Relaxed structures from a DFT study of gaseous SnEtCl; name: chloro(ethyl)tin

They can include metastable forms and fragments. An ion may have rearranged or come apart. Learned potentials proposed many of the starting structures.

The neutral form of SnEtCl (2 C, 1 Cl, 5 H and 1 Sn atoms, singlet), relaxed in ωB97X-D3(BJ):
9
pbc="F F F"
Sn 1.54 -0.731 1.369
C -0.447 0.777 -0.423
C 0.421 -0.487 -0.476
H -1.01 0.921 -1.35
H -1.167 0.721 0.397
H 0.156 1.679 -0.273
H -0.207 -1.374 -0.609
H 1.119 -0.447 -1.318
Cl -0.405 -1.058 2.684

The cation of SnEtCl (2 C, 1 Cl, 5 H and 1 Sn atoms, charge +1, doublet), relaxed in ωB97X-D3(BJ):
9
pbc="F F F"
Sn 1.462 -0.75 1.457
C -0.447 0.793 -0.427
C 0.357 -0.454 -0.62
H -1.03 0.934 -1.35
H -1.165 0.716 0.391
H 0.168 1.688 -0.313
H -0.18 -1.405 -0.603
H 1.185 -0.422 -1.325
Cl -0.35 -1.101 2.79

The anion of SnEtCl (2 C, 1 Cl, 5 H and 1 Sn atoms, charge -1, doublet), relaxed in ωB97X-D3(BJ):
9
pbc="F F F"
Sn 1.618 -0.776 1.372
C -0.46 0.776 -0.437
C 0.43 -0.465 -0.479
H -1.063 0.91 -1.349
H -1.148 0.718 0.412
H 0.139 1.684 -0.303
H -0.178 -1.363 -0.635
H 1.14 -0.407 -1.316
Cl -0.478 -1.077 2.735
